Relaxed structures from a DFT study of NHCH2CH2N adsorbed on Al/Ni-terminated NiAl(110)

They can include metastable forms and reference structures, such as a clean host or a free molecule. Learned potentials proposed many of the starting structures, and made any amorphous part.

A slab (Al32C2H5N2Ni32), relaxed in rev-vdW-DF2 with the first 32 atoms held:
73
Lattice="9.9787 0 0 -3.3262 9.408 0 0 0 22.5" pbc="T T F"
Ni 0 0 6
Al 2.495 0 6
Ni 4.989 0 6
Al 7.484 0 6
Al -0.832 2.352 6
Ni 1.663 2.352 6
Al 4.158 2.352 6
Ni 6.652 2.352 6
Ni -1.663 4.704 6
Al 0.832 4.704 6
Ni 3.326 4.704 6
Al 5.821 4.704 6
Al -2.495 7.056 6
Ni 0 7.056 6
Al 2.495 7.056 6
Ni 4.989 7.056 6
Al 0.832 1.176 8.037
Ni 3.326 1.176 8.037
Al 5.821 1.176 8.037
Ni 8.316 1.176 8.037
Ni 0 3.528 8.037
Al 2.495 3.528 8.037
Ni 4.989 3.528 8.037
Al 7.484 3.528 8.037
Al -0.832 5.88 8.037
Ni 1.663 5.88 8.037
Al 4.158 5.88 8.037
Ni 6.653 5.88 8.037
Ni -1.663 8.232 8.037
Al 0.832 8.232 8.037
Ni 3.326 8.232 8.037
Al 5.821 8.232 8.037
Ni 0.008 0.01 10.035
Al 4.135 2.315 10.003
Al 0.836 4.704 10.04
Ni 3.321 4.698 10.047
Ni 0.011 7.086 9.996
Al 2.517 7.053 10.039
Al -0.838 9.405 10.027
Ni 1.674 9.386 10.013
Al -0.828 2.347 10.061
Ni 1.674 2.364 10.069
Ni 6.646 2.373 10.085
Al 5.841 4.717 10.074
Ni 8.306 4.676 10.094
Ni 5.019 7.021 10.097
Al -2.486 7.054 10.069
Al 4.174 9.401 10.051
Ni 3.307 1.117 11.937
Ni 5.024 3.359 11.857
Ni 1.646 5.921 11.916
Ni 8.346 1.158 11.993
Ni -0.007 3.539 11.979
Ni 3.36 8.215 11.98
Ni -1.619 8.271 11.976
Al 5.85 1.101 12.131
Al -0.766 5.929 12.057
Ni 6.688 5.926 12.056
Al 0.846 1.19 12.199
Al 4.14 5.878 12.204
Al 0.861 8.237 12.172
Al 5.859 8.238 12.172
Al 7.492 3.472 12.344
Al 2.485 3.55 12.266
N 3.986 4.279 13.234
N 6.933 4.719 13.733
H 7.782 5.078 14.185
C 4.583 4.005 14.542
H 4.744 2.918 14.655
C 5.894 4.755 14.801
H 5.658 5.816 15.005
H 3.888 4.311 15.35
H 6.323 4.335 15.728

A slab (Al32C2H5N2Ni32), relaxed in rev-vdW-DF2 with the first 32 atoms held:
73
Lattice="9.9787 0 0 -3.3262 9.408 0 0 0 22.5" pbc="T T F"
Ni 0 0 6
Al 2.495 0 6
Ni 4.989 0 6
Al 7.484 0 6
Al -0.832 2.352 6
Ni 1.663 2.352 6
Al 4.158 2.352 6
Ni 6.652 2.352 6
Ni -1.663 4.704 6
Al 0.832 4.704 6
Ni 3.326 4.704 6
Al 5.821 4.704 6
Al -2.495 7.056 6
Ni 0 7.056 6
Al 2.495 7.056 6
Ni 4.989 7.056 6
Al 0.832 1.176 8.037
Ni 3.326 1.176 8.037
Al 5.821 1.176 8.037
Ni 8.316 1.176 8.037
Ni 0 3.528 8.037
Al 2.495 3.528 8.037
Ni 4.989 3.528 8.037
Al 7.484 3.528 8.037
Al -0.832 5.88 8.037
Ni 1.663 5.88 8.037
Al 4.158 5.88 8.037
Ni 6.653 5.88 8.037
Ni -1.663 8.232 8.037
Al 0.832 8.232 8.037
Ni 3.326 8.232 8.037
Al 5.821 8.232 8.037
Ni 4.998 0.003 10.025
Ni -1.659 4.693 10.047
Al 5.832 4.701 10.039
Al -2.485 7.037 10.041
Al 2.52 7.081 10.008
Ni 4.987 7.054 10.018
Al -0.824 9.391 10.031
Al 4.157 9.402 10.032
Ni 6.64 9.369 9.993
Al -0.811 2.352 10.089
Ni 1.686 2.375 10.124
Al 4.178 2.354 10.056
Ni 6.686 2.355 10.055
Al 0.834 4.677 10.113
Ni 3.324 4.705 10.063
Ni 0.02 7.023 10.052
Ni 3.36 1.133 11.937
Ni 6.614 5.898 11.931
Ni 1.759 6.012 11.903
Ni 8.296 1.083 11.955
Ni 5.056 3.529 11.977
Ni -1.637 8.193 11.966
Ni 3.345 8.241 11.974
Al 0.842 1.039 12.055
Ni 0.13 3.356 12.121
Al 5.839 1.172 12.188
Al 7.51 3.515 12.238
Al -0.827 5.894 12.159
Al 4.187 5.889 12.174
Al 0.85 8.245 12.177
Al 5.831 8.203 12.172
Al 2.633 3.535 12.278
N -1.128 4.385 13.274
N 1.436 3.341 13.755
H 1.528 2.438 14.232
H 1.18 5.343 14.343
C -0.663 4.254 14.663
C 0.866 4.336 14.685
H -0.984 3.282 15.083
H -1.1 5.052 15.292
H 1.261 4.188 15.705

A slab (Al32C2H5N2Ni32), relaxed in rev-vdW-DF2 with the first 32 atoms held:
73
Lattice="9.9787 0 0 -3.3262 9.408 0 0 0 22.5" pbc="T T F"
Ni 0 0 6
Al 2.495 0 6
Ni 4.989 0 6
Al 7.484 0 6
Al -0.832 2.352 6
Ni 1.663 2.352 6
Al 4.158 2.352 6
Ni 6.652 2.352 6
Ni -1.663 4.704 6
Al 0.832 4.704 6
Ni 3.326 4.704 6
Al 5.821 4.704 6
Al -2.495 7.056 6
Ni 0 7.056 6
Al 2.495 7.056 6
Ni 4.989 7.056 6
Al 0.832 1.176 8.037
Ni 3.326 1.176 8.037
Al 5.821 1.176 8.037
Ni 8.316 1.176 8.037
Ni 0 3.528 8.037
Al 2.495 3.528 8.037
Ni 4.989 3.528 8.037
Al 7.484 3.528 8.037
Al -0.832 5.88 8.037
Ni 1.663 5.88 8.037
Al 4.158 5.88 8.037
Ni 6.653 5.88 8.037
Ni -1.663 8.232 8.037
Al 0.832 8.232 8.037
Ni 3.326 8.232 8.037
Al 5.821 8.232 8.037
Al 7.49 0.019 10.008
Al 9.127 2.326 10.034
Al 4.135 2.377 10.034
Ni 6.615 2.357 10.018
Al -2.488 7.04 10.019
Al 2.493 7.085 10.042
Ni 5.01 7.051 10.007
Ni -3.312 9.385 10.025
Al 2.49 0.021 10.075
Ni 4.962 0.004 10.079
Ni 1.647 2.396 10.082
Ni -1.648 4.691 10.055
Al 0.818 4.716 10.051
Ni 3.259 4.746 10.146
Al 5.805 4.697 10.065
Ni 0.017 7.069 10.123
Ni 3.43 8.297 11.906
Ni 8.284 1.128 11.976
Ni 3.293 1.296 12.003
Ni 4.895 3.516 12.004
Ni 6.735 5.866 11.976
Ni -1.663 8.153 11.954
Ni -0.184 3.25 12.086
Al -0.77 5.765 12.1
Al 0.827 1.075 12.185
Al 5.804 1.191 12.168
Al 7.385 3.48 12.166
Al 2.34 3.624 12.196
Al 4.31 5.908 12.151
Ni 1.94 6.165 12.185
Al 5.857 8.213 12.172
Al 0.756 8.388 12.315
N 0.773 4.762 12.986
N 1.416 7.304 13.776
H 2.242 7.68 14.247
C 0.816 4.987 14.461
H -0.462 6.723 14.557
C 0.608 6.481 14.715
H 1.791 4.662 14.868
H 0.029 4.397 14.964
H 0.849 6.749 15.756

A slab (Al32C2H5N2Ni32), relaxed in rev-vdW-DF2 with the first 32 atoms held:
73
Lattice="9.9787 0 0 -3.3262 9.408 0 0 0 22.5" pbc="T T F"
Ni 0 0 6
Al 2.495 0 6
Ni 4.989 0 6
Al 7.484 0 6
Al -0.832 2.352 6
Ni 1.663 2.352 6
Al 4.158 2.352 6
Ni 6.652 2.352 6
Ni -1.663 4.704 6
Al 0.832 4.704 6
Ni 3.326 4.704 6
Al 5.821 4.704 6
Al -2.495 7.056 6
Ni 0 7.056 6
Al 2.495 7.056 6
Ni 4.989 7.056 6
Al 0.832 1.176 8.037
Ni 3.326 1.176 8.037
Al 5.821 1.176 8.037
Ni 8.316 1.176 8.037
Ni 0 3.528 8.037
Al 2.495 3.528 8.037
Ni 4.989 3.528 8.037
Al 7.484 3.528 8.037
Al -0.832 5.88 8.037
Ni 1.663 5.88 8.037
Al 4.158 5.88 8.037
Ni 6.653 5.88 8.037
Ni -1.663 8.232 8.037
Al 0.832 8.232 8.037
Ni 3.326 8.232 8.037
Al 5.821 8.232 8.037
Ni 9.97 0.02 10.05
Al -0.816 2.363 10.032
Ni 1.69 2.354 10.023
Al 4.173 2.356 10.039
Al 0.836 4.705 10.027
Ni 3.307 4.708 10.017
Ni -0.022 7.022 9.998
Al 7.474 7.049 10.038
Al -0.818 9.399 10.035
Ni 5.048 0.046 10.13
Ni 6.659 2.354 10.054
Al 5.813 4.702 10.052
Ni 8.307 4.673 10.057
Al 2.492 7.069 10.073
Ni 4.955 7.06 10.072
Al 4.155 9.405 10.112
Ni 4.938 3.535 11.943
Ni 0.072 3.553 11.937
Ni 3.383 1.16 11.952
Ni 8.524 1.165 11.97
Ni 1.646 5.835 11.97
Ni 6.657 5.889 11.979
Ni -1.657 8.195 11.965
Al 0.773 8.161 12.034
Al 0.94 1.159 12.14
Ni 3.354 8.137 12.106
Al 5.868 8.209 12.121
Al 2.516 3.505 12.176
Al 7.479 3.606 12.214
Al 4.159 5.838 12.167
Al -0.826 5.86 12.181
Al 5.814 1.16 12.448
N 7.34 2.057 13.235
N 2.841 9.186 13.785
H 2.068 8.72 14.266
C 7.452 1.696 14.649
H 4.801 9.038 14.63
C 7.189 0.186 14.79
H 8.442 1.959 15.062
H 6.688 2.257 15.222
H 3.507 9.359 15.806

A slab (Al32C2H5N2Ni32), relaxed in rev-vdW-DF2 with the first 32 atoms held:
73
Lattice="9.9787 0 0 -3.3262 9.408 0 0 0 22.5" pbc="T T F"
Ni 0 0 6
Al 2.495 0 6
Ni 4.989 0 6
Al 7.484 0 6
Al -0.832 2.352 6
Ni 1.663 2.352 6
Al 4.158 2.352 6
Ni 6.652 2.352 6
Ni -1.663 4.704 6
Al 0.832 4.704 6
Ni 3.326 4.704 6
Al 5.821 4.704 6
Al -2.495 7.056 6
Ni 0 7.056 6
Al 2.495 7.056 6
Ni 4.989 7.056 6
Al 0.832 1.176 8.037
Ni 3.326 1.176 8.037
Al 5.821 1.176 8.037
Ni 8.316 1.176 8.037
Ni 0 3.528 8.037
Al 2.495 3.528 8.037
Ni 4.989 3.528 8.037
Al 7.484 3.528 8.037
Al -0.832 5.88 8.037
Ni 1.663 5.88 8.037
Al 4.158 5.88 8.037
Ni 6.653 5.88 8.037
Ni -1.663 8.232 8.037
Al 0.832 8.232 8.037
Ni 3.326 8.232 8.037
Al 5.821 8.232 8.037
Ni 0.032 0.004 10.036
Al 2.507 0.01 10.041
Al 7.507 0.008 10.043
Al -0.824 2.352 10.04
Al 4.153 2.354 10.047
Ni 6.667 2.35 9.997
Al 0.805 4.664 9.987
Al 5.806 4.714 10.016
Ni 8.285 4.711 10.007
Ni 1.689 2.348 10.053
Ni 4.943 7.037 10.108
Ni -0.013 7.081 10.05
Al 2.483 7.059 10.066
Al 7.464 7.065 10.073
Ni 1.675 9.393 10.065
Ni 3.312 4.733 10.166
Ni 5.056 3.513 11.887
Ni 1.36 5.735 11.92
Ni 3.355 1.169 11.99
Ni 8.36 1.21 11.977
Ni -0.015 3.516 11.97
Ni 6.524 5.867 11.98
Ni -1.6 8.27 11.986
Ni 3.519 8.479 12.107
Al 0.865 1.207 12.19
Al 5.845 1.254 12.167
Al 7.488 3.535 12.161
Al -0.99 5.868 12.162
Al 0.904 8.214 12.173
Al 5.906 8.263 12.184
Al 3.952 5.93 12.339
Al 2.524 3.555 12.367
N 2.349 7.121 12.995
N 3.318 4.737 13.835
H 4.081 4.269 14.338
C 2.363 6.932 14.472
H 1.388 5.016 14.694
C 2.404 5.433 14.794
H 1.472 7.387 14.943
H 3.252 7.436 14.893
H 2.742 5.273 15.829
